Relaxed structures from a DFT study of the coincidence interface of Rh(111) with two sheets of graphene

They can include metastable forms and reference structures, such as a clean host or a free molecule. Learned potentials proposed many of the starting structures, and made any amorphous part.

A slab (C64Rh52), relaxed in r2SCAN+rVV10 with the first 32 atoms held:
116
Lattice="9.3746 2.3196 0 -6.6962 6.9589 0 0 0 24.3205" pbc="T T F"
C -0.009 0.015 18.337
C 2.335 0.595 18.337
C 0.995 0.982 18.337
C 4.678 1.175 18.337
C 3.339 1.562 18.337
C -1.683 1.755 18.337
C 7.022 1.755 18.337
C 5.683 2.142 18.337
C 0.66 2.335 18.337
C -0.679 2.721 18.337
C 8.026 2.721 18.337
C 3.004 2.915 18.337
C 1.665 3.301 18.337
C -3.357 3.495 18.337
C 5.348 3.495 18.337
C 4.009 3.881 18.337
C -1.014 4.075 18.337
C -2.353 4.461 18.337
C 6.352 4.461 18.337
C 1.33 4.654 18.337
C -0.009 5.041 18.337
C -5.031 5.234 18.337
C 3.674 5.234 18.337
C 2.335 5.621 18.337
C -2.688 5.814 18.337
C -4.027 6.201 18.337
C 4.678 6.201 18.337
C -0.344 6.394 18.337
C -1.683 6.781 18.337
C 2 6.974 18.337
C 0.66 7.361 18.337
C 3.004 7.941 18.337
Rh -1.615 2.489 5.803
Rh 1.062 2.493 5.798
Rh 3.74 2.499 5.806
Rh 6.42 2.497 5.8
Rh 9.101 2.5 5.789
Rh -2.948 4.819 5.807
Rh -0.267 4.812 5.805
Rh 2.412 4.812 5.811
Rh 5.083 4.812 5.812
Rh -4.292 7.146 5.795
Rh -1.611 7.145 5.797
Rh 1.075 7.142 5.794
Rh 3.751 7.142 5.798
Rh -5.626 6.365 7.947
Rh -0.273 6.366 7.942
Rh 2.405 6.365 7.95
Rh -0.268 1.727 7.954
Rh 2.409 1.729 7.961
Rh 5.082 1.726 7.959
Rh -1.611 4.044 7.953
Rh 1.068 4.046 7.957
Rh 3.747 4.045 7.977
Rh 6.426 4.046 7.961
Rh -2.95 6.366 7.953
Rh 5.084 6.362 7.952
Rh 1.067 8.685 7.952
Rh 1.071 0.95 10.108
Rh 3.734 0.965 10.12
Rh -2.942 3.255 10.112
Rh -0.26 3.252 10.115
Rh 2.402 3.262 10.134
Rh 5.083 3.271 10.129
Rh 7.774 3.272 10.108
Rh -4.292 5.598 10.095
Rh -1.606 5.592 10.083
Rh 1.078 5.589 10.095
Rh 3.746 5.587 10.111
Rh -0.273 7.933 10.096
Rh 2.41 7.928 10.094
Rh -2.94 4.842 12.219
Rh -0.294 4.832 12.226
Rh -1.59 7.13 12.224
Rh 1.066 7.117 12.216
Rh 3.755 7.139 12.236
Rh -1.641 2.499 12.317
Rh 6.45 2.491 12.327
Rh 9.116 2.457 12.326
Rh 2.377 4.834 12.319
Rh 5.075 4.854 12.326
Rh -4.26 7.134 12.323
Rh 1.039 2.498 12.359
Rh 3.766 2.517 12.387
C -0.417 1.44 14.49
C -1.758 1.86 14.519
C 1.929 2.014 14.464
C 0.586 2.439 14.544
C 2.938 2.995 14.472
C 6.616 3.153 14.533
C 5.279 3.572 14.528
C 2.291 0.635 14.609
C 9.286 2.381 14.587
C 4.278 2.572 14.57
C 2.575 4.374 14.626
C 4.948 4.946 14.621
C 3.594 5.324 14.784
C -5.428 6.642 14.75
C 6.944 1.822 14.912
C -2.083 3.188 14.912
C 0.253 3.77 14.942
C 1.584 8.396 14.938
C 4.61 1.239 14.959
C -3.418 3.573 14.953
C 1.252 4.734 14.996
C -5.097 5.309 14.984
C 3.263 6.659 14.994
C -3.086 7.236 14.998
C -1.079 4.14 15.147
C -3.757 4.917 15.104
C 1.922 7.053 15.105
C -2.757 5.891 15.219
C 0.925 6.078 15.224
C -0.754 7.83 15.162
C -1.418 5.497 15.319
C -0.415 6.472 15.323

A slab (C64Rh52), relaxed in r2SCAN+rVV10 with the first 32 atoms held:
116
Lattice="9.3746 2.3196 0 -6.6962 6.9589 0 0 0 24.3205" pbc="T T F"
C -0.009 0.015 18.337
C 2.335 0.595 18.337
C 0.995 0.982 18.337
C 4.678 1.175 18.337
C 3.339 1.562 18.337
C -1.683 1.755 18.337
C 7.022 1.755 18.337
C 5.683 2.142 18.337
C 0.66 2.335 18.337
C -0.679 2.721 18.337
C 8.026 2.721 18.337
C 3.004 2.915 18.337
C 1.665 3.301 18.337
C -3.357 3.495 18.337
C 5.348 3.495 18.337
C 4.009 3.881 18.337
C -1.014 4.075 18.337
C -2.353 4.461 18.337
C 6.352 4.461 18.337
C 1.33 4.654 18.337
C -0.009 5.041 18.337
C -5.031 5.234 18.337
C 3.674 5.234 18.337
C 2.335 5.621 18.337
C -2.688 5.814 18.337
C -4.027 6.201 18.337
C 4.678 6.201 18.337
C -0.344 6.394 18.337
C -1.683 6.781 18.337
C 2 6.974 18.337
C 0.66 7.361 18.337
C 3.004 7.941 18.337
Rh -1.356 2.119 5.795
Rh 1.322 2.128 5.799
Rh 4.009 2.132 5.812
Rh 6.692 2.123 5.798
Rh -2.695 4.441 5.798
Rh -0.014 4.446 5.808
Rh 2.673 4.446 5.812
Rh 5.349 4.44 5.807
Rh -4.037 6.767 5.795
Rh -1.348 6.772 5.806
Rh 1.339 6.766 5.805
Rh 4.01 6.761 5.801
Rh 2.667 9.082 5.79
Rh -0.013 1.353 7.948
Rh -2.691 5.989 7.944
Rh 2.667 1.35 7.951
Rh 5.344 1.352 7.958
Rh -1.352 3.671 7.953
Rh 1.33 3.671 7.953
Rh 4.006 3.672 7.976
Rh 6.681 3.671 7.961
Rh -5.369 5.99 7.955
Rh -0.01 5.992 7.954
Rh 2.666 5.992 7.962
Rh 5.346 5.988 7.96
Rh 1.325 8.313 7.955
Rh 1.31 0.572 10.097
Rh -2.695 2.883 10.12
Rh -0.016 2.892 10.095
Rh 2.671 2.9 10.111
Rh 5.356 2.901 10.135
Rh 8.024 2.903 10.109
Rh -4.048 5.206 10.099
Rh -1.354 5.222 10.084
Rh 1.338 5.232 10.111
Rh 4.009 5.215 10.13
Rh -2.694 7.548 10.097
Rh 2.661 7.546 10.112
Rh -0.001 7.558 10.115
Rh 1.324 2.133 12.237
Rh -0.037 4.443 12.219
Rh -2.695 4.467 12.227
Rh -1.352 6.738 12.226
Rh -4.009 6.774 12.217
Rh 4.01 2.093 12.32
Rh 6.702 2.099 12.349
Rh -1.36 2.154 12.322
Rh 2.641 4.417 12.317
Rh 1.341 6.736 12.323
Rh 3.999 6.788 12.324
Rh 2.696 9.117 12.337
Rh 5.322 4.451 12.395
C 6.998 1.778 14.538
C 6.694 3.153 14.467
C 5.34 3.536 14.476
C 3.672 5.277 14.54
C 3.366 6.643 14.545
C 1.977 6.997 14.516
C 1.671 8.369 14.483
C 0.021 0.062 14.597
C -1.667 1.835 14.606
C 4.328 2.532 14.636
C 2.647 4.302 14.616
C 5.036 4.909 14.579
C -0.33 1.426 14.752
C 2.996 2.94 14.787
C 1.322 4.702 14.941
C -5.021 5.273 14.93
C 0.987 6.051 14.897
C -0.684 7.784 14.943
C 4.678 1.209 15.004
C 2.005 1.986 15.001
C 0.659 2.379 14.982
C -2.015 3.16 14.99
C -3.349 3.544 14.958
C -5.356 6.622 14.954
C 2.335 0.629 15.12
C 0.328 3.738 15.092
C -0.339 6.445 15.14
C -1.015 4.117 15.209
C -3.697 4.882 15.17
C -3.019 7.211 15.236
C -1.344 5.473 15.314
C -2.69 5.854 15.328

A slab (C64Rh51), relaxed in r2SCAN+rVV10 with the first 32 atoms held:
115
Lattice="9.3746 2.3196 0 -6.6962 6.9589 0 0 0 24.3205" pbc="T T F"
C 0 0 18.337
C 2.344 0.58 18.337
C 1.004 0.967 18.337
C 4.687 1.16 18.337
C 3.348 1.546 18.337
C -1.674 1.74 18.337
C 7.031 1.74 18.337
C 5.692 2.126 18.337
C 0.67 2.32 18.337
C -0.67 2.706 18.337
C 8.035 2.706 18.337
C 3.013 2.9 18.337
C 1.674 3.286 18.337
C -3.348 3.479 18.337
C 5.357 3.479 18.337
C 4.018 3.866 18.337
C -1.004 4.059 18.337
C -2.344 4.446 18.337
C 6.361 4.446 18.337
C 1.339 4.639 18.337
C 0 5.026 18.337
C -5.022 5.219 18.337
C 3.683 5.219 18.337
C 2.344 5.606 18.337
C -2.678 5.799 18.337
C -4.018 6.186 18.337
C 4.687 6.186 18.337
C -0.335 6.379 18.337
C -1.674 6.766 18.337
C 2.009 6.959 18.337
C 0.67 7.345 18.337
C 3.013 7.925 18.337
Rh 0.57 1.983 5.922
Rh 3.232 1.969 5.943
Rh 5.927 1.983 5.93
Rh -3.45 4.288 5.934
Rh -0.774 4.291 5.925
Rh 1.906 4.308 5.946
Rh 4.597 4.291 5.95
Rh 7.269 4.294 5.92
Rh -4.789 6.612 5.932
Rh -2.105 6.608 5.929
Rh 0.57 6.613 5.935
Rh 3.249 6.611 5.935
Rh 1.916 8.936 5.931
Rh -0.77 1.192 8.077
Rh 1.907 1.198 8.082
Rh 4.591 1.198 8.082
Rh -2.108 3.52 8.083
Rh 0.569 3.52 8.083
Rh 3.25 3.516 8.097
Rh 5.928 3.516 8.085
Rh -3.449 5.843 8.086
Rh -0.769 5.847 8.084
Rh 1.913 5.842 8.086
Rh 4.589 5.843 8.096
Rh 0.57 8.164 8.083
Rh 3.241 8.165 8.085
Rh -0.764 2.735 10.223
Rh 1.89 2.746 10.239
Rh 4.594 2.757 10.235
Rh -4.792 5.067 10.242
Rh -2.102 5.052 10.231
Rh 0.575 5.066 10.238
Rh 3.239 5.072 10.245
Rh 5.94 5.069 10.247
Rh -3.468 7.379 10.232
Rh -0.751 7.388 10.241
Rh 0.541 0.419 10.27
Rh 7.3 2.755 10.264
Rh 1.902 7.41 10.257
Rh 3.28 1.982 12.349
Rh 5.951 1.969 12.349
Rh 0.601 1.968 12.425
Rh -0.79 4.306 12.407
Rh 4.608 4.278 12.421
Rh 7.298 4.273 12.42
Rh -4.821 6.63 12.412
Rh -2.131 6.637 12.351
Rh 0.553 6.638 12.436
Rh 3.23 6.629 12.361
Rh -3.477 4.311 12.494
Rh 1.911 4.315 12.471
C 0.622 2.334 14.648
C -2.085 3.116 14.563
C 0.266 3.705 14.576
C -1.08 4.12 14.591
C 1.275 4.679 14.605
C 5.945 5.836 14.591
C 3.269 6.615 14.578
C -0.407 1.369 14.711
C 7.61 4.068 14.658
C 4.937 4.839 14.747
C -3.739 4.889 14.721
C 3.608 5.244 14.737
C 0.905 6.057 14.709
C 1.919 7.017 14.743
C 4.284 7.593 14.705
C 2.608 4.272 14.82
C -5.419 6.618 14.833
C 9.295 2.353 14.874
C 1.941 1.965 15.034
C 6.612 3.119 14.999
C -1.412 5.453 14.979
C 1.599 8.355 14.953
C 2.279 0.618 15.106
C 6.956 1.776 15.121
C 2.937 2.934 15.119
C 5.275 3.509 15.075
C -2.743 5.84 15.054
C -0.413 6.42 15.064
C 4.274 2.556 15.295
C -3.087 7.182 15.273
C -0.742 7.765 15.274
C 4.614 1.195 15.382

A slab (C64Rh51), relaxed in r2SCAN+rVV10 with the first 32 atoms held:
115
Lattice="9.3746 2.3196 0 -6.6962 6.9589 0 0 0 24.3205" pbc="T T F"
C 0 0 18.337
C 2.344 0.58 18.337
C 1.004 0.967 18.337
C 4.687 1.16 18.337
C 3.348 1.546 18.337
C -1.674 1.74 18.337
C 7.031 1.74 18.337
C 5.692 2.126 18.337
C 0.67 2.32 18.337
C -0.67 2.706 18.337
C 8.035 2.706 18.337
C 3.013 2.9 18.337
C 1.674 3.286 18.337
C -3.348 3.479 18.337
C 5.357 3.479 18.337
C 4.018 3.866 18.337
C -1.004 4.059 18.337
C -2.344 4.446 18.337
C 6.361 4.446 18.337
C 1.339 4.639 18.337
C 0 5.026 18.337
C -5.022 5.219 18.337
C 3.683 5.219 18.337
C 2.344 5.606 18.337
C -2.678 5.799 18.337
C -4.018 6.186 18.337
C 4.687 6.186 18.337
C -0.335 6.379 18.337
C -1.674 6.766 18.337
C 2.009 6.959 18.337
C 0.67 7.345 18.337
C 3.013 7.925 18.337
Rh 0.842 1.84 5.899
Rh 3.506 1.827 5.919
Rh 6.204 1.835 5.899
Rh -3.179 4.14 5.905
Rh -0.501 4.145 5.901
Rh 4.87 4.141 5.92
Rh 7.539 4.15 5.89
Rh 2.181 4.163 5.925
Rh -4.515 6.467 5.909
Rh -1.829 6.463 5.906
Rh 0.847 6.466 5.909
Rh 3.517 6.465 5.911
Rh 2.186 8.793 5.904
Rh -0.495 1.048 8.048
Rh 2.18 1.056 8.057
Rh -1.832 3.375 8.054
Rh 0.843 3.376 8.064
Rh 3.522 3.372 8.075
Rh 6.201 3.371 8.056
Rh -3.177 5.697 8.056
Rh -0.496 5.701 8.058
Rh 2.184 5.697 8.069
Rh 4.862 5.699 8.063
Rh -1.834 8.012 8.055
Rh 0.844 8.018 8.057
Rh 3.515 8.017 8.059
Rh 0.815 0.271 10.238
Rh -0.49 2.586 10.203
Rh 2.162 2.605 10.225
Rh 4.87 2.614 10.208
Rh 7.574 2.604 10.229
Rh -4.518 4.914 10.211
Rh -1.823 4.904 10.206
Rh 0.843 4.92 10.226
Rh 3.517 4.925 10.222
Rh 6.215 4.917 10.205
Rh -3.184 7.237 10.197
Rh -0.474 7.247 10.211
Rh 2.178 7.262 10.241
Rh 3.551 1.82 12.325
Rh 6.224 1.821 12.329
Rh -4.517 6.484 12.335
Rh -1.862 6.482 12.323
Rh 0.87 1.82 12.404
Rh 4.882 4.138 12.41
Rh 7.56 4.117 12.365
Rh -3.205 4.151 12.414
Rh -0.518 4.15 12.434
Rh 0.821 6.502 12.411
Rh 3.508 6.501 12.362
Rh 2.198 4.17 12.466
C 0.379 3.654 14.528
C 1.391 4.63 14.535
C -1.639 1.704 14.587
C 0.745 2.276 14.629
C -1.965 3.081 14.569
C -3.304 3.491 14.606
C -0.962 4.074 14.625
C 5.064 4.797 14.638
C 3.73 5.206 14.62
C 1.022 6.01 14.642
C 3.4 6.581 14.606
C -0.28 1.316 14.699
C 2.729 4.214 14.668
C 2.043 6.97 14.722
C 6.731 3.071 14.904
C -3.628 4.832 14.917
C -4.968 5.218 14.892
C -6.652 6.943 14.928
C 1.718 8.303 14.939
C 2.059 1.916 15.039
C 3.058 2.881 15.042
C 5.393 3.457 14.953
C -1.293 5.406 15.011
C -0.294 6.372 15.032
C -5.306 6.561 15.022
C 0.374 8.686 15.041
C 4.394 2.508 15.214
C -2.627 5.782 15.177
C -4.305 7.528 15.21
C -0.624 7.718 15.222
C -2.969 7.136 15.342
C -1.962 8.11 15.355

A slab (C64Rh52), relaxed in r2SCAN+rVV10 with the first 32 atoms held:
116
Lattice="9.3746 2.3196 0 -6.6962 6.9589 0 0 0 24.3205" pbc="T T F"
C -0.009 0.015 18.337
C 2.335 0.595 18.337
C 0.995 0.982 18.337
C 4.678 1.175 18.337
C 3.339 1.562 18.337
C -1.683 1.755 18.337
C 7.022 1.755 18.337
C 5.683 2.142 18.337
C 0.66 2.335 18.337
C -0.679 2.721 18.337
C 8.026 2.721 18.337
C 3.004 2.915 18.337
C 1.665 3.301 18.337
C -3.357 3.495 18.337
C 5.348 3.495 18.337
C 4.009 3.881 18.337
C -1.014 4.075 18.337
C -2.353 4.461 18.337
C 6.352 4.461 18.337
C 1.33 4.654 18.337
C -0.009 5.041 18.337
C -5.031 5.234 18.337
C 3.674 5.234 18.337
C 2.335 5.621 18.337
C -2.688 5.814 18.337
C -4.027 6.201 18.337
C 4.678 6.201 18.337
C -0.344 6.394 18.337
C -1.683 6.781 18.337
C 2 6.974 18.337
C 0.66 7.361 18.337
C 3.004 7.941 18.337
Rh -1.359 2.151 5.81
Rh 1.318 2.155 5.812
Rh 3.998 2.16 5.815
Rh 6.68 2.159 5.805
Rh -2.69 4.474 5.817
Rh -0.013 4.473 5.82
Rh 2.67 4.47 5.822
Rh 5.338 4.47 5.821
Rh -4.034 6.806 5.803
Rh -1.351 6.808 5.808
Rh 1.333 6.799 5.806
Rh 4.009 6.803 5.81
Rh 2.662 9.12 5.798
Rh -0.012 1.388 7.966
Rh 2.664 1.388 7.971
Rh 5.341 1.386 7.97
Rh -1.355 3.703 7.965
Rh 1.326 3.704 7.973
Rh 4.006 3.705 7.986
Rh 6.683 3.705 7.971
Rh -5.369 6.025 7.954
Rh -2.693 6.026 7.961
Rh -0.017 6.024 7.952
Rh 2.662 6.025 7.957
Rh 5.344 6.022 7.969
Rh 1.324 8.347 7.957
Rh 1.321 0.617 10.12
Rh -2.685 2.91 10.131
Rh -0.007 2.914 10.132
Rh 2.657 2.927 10.143
Rh 5.352 2.933 10.145
Rh 8.029 2.929 10.117
Rh 4.007 5.24 10.121
Rh -4.034 5.254 10.098
Rh -1.346 5.251 10.096
Rh 1.329 5.25 10.104
Rh -2.698 7.591 10.119
Rh -0.011 7.593 10.106
Rh 2.665 7.582 10.095
Rh -2.698 4.503 12.234
Rh -1.345 6.778 12.228
Rh 1.333 6.783 12.228
Rh 4.011 6.812 12.234
Rh -1.384 2.161 12.315
Rh 4.03 2.16 12.338
Rh -0.042 4.489 12.257
Rh 2.634 4.504 12.316
Rh -4.006 6.801 12.269
Rh 2.696 9.093 12.317
Rh 6.721 2.119 12.394
Rh 1.319 2.169 12.42
Rh 5.313 4.507 12.401
C -0.308 1.377 14.52
C -1.648 1.799 14.525
C 3.038 2.922 14.546
C 6.722 3.1 14.46
C 5.376 3.521 14.468
C 2.037 1.936 14.581
C 0.692 2.364 14.579
C 4.375 2.503 14.552
C 2.689 4.3 14.62
C -6.659 6.956 14.591
C 5.057 4.883 14.696
C 0.345 8.698 14.703
C 3.706 5.258 14.818
C 1.696 8.32 14.807
C 0.349 3.714 14.879
C 1.353 4.672 14.933
C -5.321 6.583 14.899
C -4.314 7.541 14.854
C 4.708 1.18 14.974
C -1.981 3.12 14.957
C -3.312 3.505 15.034
C 3.376 6.593 15.008
C 2.027 6.986 15.012
C -0.979 4.078 15.137
C -4.991 5.244 15.102
C 1.023 6.014 15.123
C -2.989 7.181 15.139
C -0.655 7.756 15.051
C -3.655 4.851 15.229
C -0.314 6.408 15.245
C -1.314 5.432 15.322
C -2.655 5.826 15.317

A slab (C64Rh52), relaxed in r2SCAN+rVV10 with the first 32 atoms held:
116
Lattice="9.3746 2.3196 0 -6.6962 6.9589 0 0 0 24.3205" pbc="T T F"
C -0.009 0.015 18.337
C 2.335 0.595 18.337
C 0.995 0.982 18.337
C 4.678 1.175 18.337
C 3.339 1.562 18.337
C -1.683 1.755 18.337
C 7.022 1.755 18.337
C 5.683 2.142 18.337
C 0.66 2.335 18.337
C -0.679 2.721 18.337
C 8.026 2.721 18.337
C 3.004 2.915 18.337
C 1.665 3.301 18.337
C -3.357 3.495 18.337
C 5.348 3.495 18.337
C 4.009 3.881 18.337
C -1.014 4.075 18.337
C -2.353 4.461 18.337
C 6.352 4.461 18.337
C 1.33 4.654 18.337
C -0.009 5.041 18.337
C -5.031 5.234 18.337
C 3.674 5.234 18.337
C 2.335 5.621 18.337
C -2.688 5.814 18.337
C -4.027 6.201 18.337
C 4.678 6.201 18.337
C -0.344 6.394 18.337
C -1.683 6.781 18.337
C 2 6.974 18.337
C 0.66 7.361 18.337
C 3.004 7.941 18.337
Rh -1.553 2.467 5.802
Rh 1.13 2.475 5.8
Rh 3.803 2.482 5.816
Rh 6.487 2.468 5.807
Rh 9.168 2.475 5.795
Rh -2.894 4.795 5.817
Rh -0.203 4.786 5.804
Rh 2.471 4.798 5.811
Rh 5.137 4.793 5.818
Rh -4.231 7.122 5.805
Rh -1.555 7.113 5.812
Rh 1.137 7.111 5.8
Rh 3.808 7.121 5.809
Rh -1.548 4.023 7.95
Rh -0.207 1.7 7.953
Rh 2.468 1.7 7.967
Rh 5.143 1.702 7.965
Rh 1.131 4.022 7.966
Rh 3.806 4.018 7.98
Rh 6.487 4.023 7.954
Rh -5.566 6.336 7.963
Rh -2.89 6.342 7.962
Rh -0.209 6.34 7.956
Rh 2.47 6.339 7.966
Rh 5.145 6.34 7.971
Rh 1.128 8.657 7.951
Rh 1.123 0.922 10.113
Rh -2.891 3.245 10.102
Rh -0.192 3.233 10.103
Rh 2.466 3.238 10.14
Rh 7.835 3.242 10.091
Rh 5.135 3.251 10.116
Rh -4.246 5.571 10.13
Rh -1.554 5.561 10.094
Rh 1.149 5.56 10.113
Rh 3.807 5.575 10.139
Rh -2.911 7.89 10.126
Rh -0.207 7.887 10.093
Rh 2.475 7.888 10.117
Rh -1.564 2.474 12.227
Rh 6.497 2.46 12.229
Rh -0.231 4.798 12.225
Rh -1.524 7.108 12.23
Rh 9.131 2.457 12.314
Rh -2.865 4.813 12.259
Rh 2.455 4.772 12.33
Rh 5.185 4.806 12.31
Rh -4.209 7.139 12.313
Rh 1.118 7.09 12.257
Rh 1.078 2.463 12.39
Rh 3.85 2.488 12.395
Rh 3.819 7.111 12.419
C 2.344 0.593 14.522
C 1.966 1.971 14.454
C 3.002 2.926 14.464
C 2.621 4.303 14.549
C 3.653 5.251 14.549
C -5.388 6.602 14.514
C 9.315 2.351 14.589
C 5.019 4.863 14.614
C -5.034 5.242 14.572
C 3.299 6.611 14.591
C 0.625 2.376 14.679
C 4.339 2.522 14.705
C -0.378 1.394 14.789
C 5.34 3.503 14.82
C -3.363 3.515 14.917
C -3.69 4.865 14.859
C 1.958 6.99 14.879
C 1.629 8.339 14.914
C 4.654 1.181 15.039
C -1.698 1.774 14.997
C 6.662 3.123 15.006
C 0.31 3.714 15.035
C 1.309 4.676 14.97
C -3.041 7.179 14.954
C 7 1.766 15.111
C -2.036 3.13 15.106
C -2.711 5.833 15.126
C 0.981 6.022 15.149
C -1.027 4.091 15.23
C -0.705 7.763 15.238
C -1.372 5.445 15.315
C -0.36 6.409 15.322

A periodic cell (C64Rh91), relaxed in r2SCAN+rVV10 with the first 45 atoms held:
155
Lattice="9.3746 2.3196 0 -6.6962 6.9589 0 0 0 22.1977" pbc="T T T"
Rh 0.968 2.531 1.034
Rh 9.034 2.502 1.034
Rh -0.329 4.842 1.028
Rh -4.348 7.182 1.034
Rh -1.699 7.15 1.028
Rh 0.985 7.182 1.028
Rh -1.703 2.513 1.105
Rh 3.668 2.546 1.105
Rh 6.334 2.536 1.102
Rh -3.027 4.827 1.102
Rh 5.01 4.845 1.13
Rh 2.348 4.853 1.102
Rh 3.69 7.157 1.105
C -3.356 3.497 20.258
C 5.347 3.485 20.258
C 4 3.873 20.259
C 6.356 4.457 20.259
C 3.663 5.233 20.258
C 4.673 6.205 20.259
C 5.68 2.144 20.513
C 3.005 2.914 20.516
C 7.684 4.075 20.516
C -2.361 4.456 20.513
C 2.336 5.615 20.513
C 4.34 7.546 20.516
C 4.676 1.186 20.698
C 3.344 1.572 20.716
C 7.012 1.767 20.708
C -0.698 2.72 20.716
C 8.012 2.727 20.697
C 1.674 3.304 20.697
C -1.03 4.066 20.698
C 1.343 4.65 20.708
C -2.7 5.798 20.708
C -4.032 6.185 20.697
C 2.008 6.963 20.698
C 3.008 7.923 20.716
C 2.346 0.584 20.973
C 0.992 0.979 21.022
C 0.657 2.349 20.973
C 9.347 2.323 20.973
C -0.012 5.023 20.957
C -0.347 6.391 20.994
C -1.7 6.785 20.957
C 0.67 7.366 20.957
Rh -0.338 1.75 3.249
Rh 2.325 1.745 3.249
Rh 5.011 1.739 3.238
Rh -1.676 4.08 3.238
Rh 0.987 4.06 3.229
Rh 3.661 4.063 3.248
Rh 6.361 4.067 3.248
Rh -5.707 6.4 3.249
Rh -3.034 6.401 3.229
Rh -0.347 6.391 3.227
Rh 2.319 6.396 3.238
Rh 5.007 6.404 3.248
Rh 1.005 8.712 3.229
Rh 0.992 0.978 5.412
Rh 3.676 0.977 5.408
Rh -3.028 3.299 5.409
Rh -0.349 3.304 5.409
Rh 2.332 3.299 5.412
Rh 5.012 3.299 5.409
Rh 7.687 3.299 5.412
Rh -4.365 5.616 5.411
Rh -1.687 5.618 5.404
Rh 0.991 5.617 5.404
Rh 3.67 5.615 5.409
Rh -0.347 7.937 5.404
Rh 2.327 7.933 5.408
Rh -1.685 2.522 7.608
Rh 0.99 2.522 7.609
Rh 3.667 2.525 7.608
Rh 6.352 2.522 7.603
Rh 9.03 2.524 7.609
Rh -3.025 4.848 7.603
Rh -0.349 4.843 7.602
Rh 2.327 4.843 7.603
Rh 5.01 4.844 7.601
Rh -4.366 7.166 7.609
Rh -1.687 7.166 7.602
Rh 0.994 7.163 7.602
Rh 3.672 7.166 7.608
Rh -0.349 1.751 9.806
Rh 2.332 1.753 9.805
Rh 5.01 1.752 9.804
Rh -1.687 4.071 9.804
Rh 0.992 4.072 9.803
Rh 3.671 4.072 9.804
Rh 6.347 4.071 9.804
Rh -5.704 6.389 9.805
Rh -3.025 6.39 9.803
Rh -0.348 6.39 9.804
Rh 2.331 6.39 9.804
Rh 5.01 6.389 9.804
Rh 0.99 8.709 9.803
Rh 0.992 0.978 11.966
Rh 3.67 0.977 11.968
Rh -3.028 3.297 11.976
Rh -0.348 3.297 11.969
Rh 2.332 3.296 11.971
Rh 5.01 3.299 11.976
Rh 7.688 3.299 11.972
Rh -4.367 5.616 11.971
Rh -1.689 5.616 11.972
Rh 0.993 5.616 11.972
Rh 3.672 5.616 11.976
Rh -0.348 7.939 11.972
Rh 2.331 7.937 11.969
Rh -1.685 2.527 14.126
Rh 0.985 2.521 14.119
Rh 3.67 2.519 14.126
Rh 6.36 2.521 14.125
Rh 9.032 2.521 14.12
Rh -0.353 4.845 14.116
Rh 2.322 4.835 14.123
Rh 5.008 4.843 14.144
Rh -3.029 4.855 14.124
Rh -4.365 7.169 14.12
Rh -1.683 7.168 14.117
Rh 0.994 7.158 14.116
Rh 3.667 7.164 14.126
C 5.324 3.445 17.129
C 4.989 4.803 17.056
C 3.646 5.191 17.132
C 5.997 5.772 17.125
C 4.32 2.48 17.208
C 2.979 2.869 17.224
C -2.038 3.065 17.204
C 6.663 3.059 17.204
C 7.669 4.029 17.217
C 2.643 4.225 17.215
C -3.712 4.805 17.2
C 3.312 6.545 17.208
C 4.319 7.511 17.213
C -0.368 1.324 17.299
C 1.977 1.904 17.303
C 0.637 2.291 17.317
C -1.037 4.03 17.34
C 1.307 4.611 17.349
C -2.71 5.768 17.334
C -5.39 6.542 17.295
C 1.976 6.929 17.342
C -3.045 7.121 17.347
C -4.385 7.508 17.309
C -2.041 8.088 17.337
C 0.3 8.668 17.339
C 2.645 9.248 17.31
C 0.303 3.644 17.358
C -1.372 5.382 17.402
C 0.972 5.963 17.409
C -0.703 7.703 17.402
C 1.64 8.282 17.351
C -0.368 6.349 17.46
